Relaxed crystal structures

WMoO4 (Cmmm), relaxed in r2SCAN+U:
{"group": "Cmmm", "cell": {"a": 6.56, "b": 6.687, "c": 3.222}, "sites": [["W", "2a", 0, 0, 0], ["Mo", "2c", 0.5, 0, 0.5], ["O", "4g", 0.2915, 0, 0], ["O", "4j", 0, 0.1844, 0.5]]}

WMoO4 (P21/c), relaxed in r2SCAN+U:
{"group": "P2_1/c", "cell": {"a": 5.688, "b": 4.673, "c": 5.647, "beta": 110.34}, "sites": [["W", "2a", 0, 0, 0], ["Mo", "2d", 0.5, 0, 0.5], ["O", "4e", 0.1403, 0.2061, 0.3378], ["O", "4e", 0.3336, 0.6801, 0.6418]]}

WMoO4 (P21), relaxed in HSEsol:
{"group": "P2_1", "cell": {"a": 5.488, "b": 4.857, "c": 5.609, "beta": 120.76}, "sites": [["Mo", "2a", 0.2299, 0.99, 0.7664], ["W", "2a", 0.7735, 0.0062, 0.7341], ["O", "2a", 0.1118, 0.2185, 0.9879], ["O", "2a", 0.8838, 0.7821, 0.5135], ["O", "2a", 0.3851, 0.6934, 0.0493], ["O", "2a", 0.6076, 0.2985, 0.4547]]}

WMoO4 (P-1), relaxed in HSEsol:
{"group": "P-1", "cell": {"a": 4.829, "b": 5.543, "c": 5.607, "alpha": 60.69, "beta": 89.26, "gamma": 89.54}, "sites": [["W", "2i", 0.01, 0.2641, 0.2187], ["Mo", "2i", 0.492, 0.2718, 0.7147], ["O", "2i", 0.1872, 0.1037, 0.5864], ["O", "2i", 0.2122, 0.6065, 0.1169], ["O", "2i", 0.279, 0.6154, 0.6243], ["O", "2i", 0.2938, 0.1081, 0.0987]]}

BaSrMgWO6 (F-43m), relaxed in r2SCAN+U:
{"group": "F-43m", "cell": {"a": 8.02}, "sites": [["Ba", "4a", 0, 0, 0], ["Sr", "4b", 0.5, 0.5, 0.5], ["Mg", "4c", 0.25, 0.25, 0.25], ["W", "4d", 0.75, 0.75, 0.75], ["O", "24g", 0.5102, 0.25, 0.25]]}

BaWO4 (I41/a), relaxed in r2SCAN+U:
{"group": "I4_1/a", "origin": 2, "cell": {"a": 5.651, "c": 12.656}, "sites": [["Ba", "4a", 0, 0.25, 0.125], ["W", "4b", 0, 0.25, 0.625], ["O", "16f", 0.1263, 0.0204, 0.7038]]}

SrWO4 (I41/a), relaxed in r2SCAN+U:
{"group": "I4_1/a", "origin": 2, "cell": {"a": 5.436, "c": 11.913}, "sites": [["Sr", "4a", 0, 0.25, 0.125], ["W", "4b", 0, 0.25, 0.625], ["O", "16f", 0.1421, 0.0155, 0.7078]]}

Ba2MgWO6 (Fm-3m), relaxed in r2SCAN+U:
{"group": "Fm-3m", "cell": {"a": 8.115}, "sites": [["Ba", "8c", 0.25, 0.25, 0.25], ["Mg", "4b", 0.5, 0.5, 0.5], ["W", "4a", 0, 0, 0], ["O", "24e", 0.238, 0, 0]]}
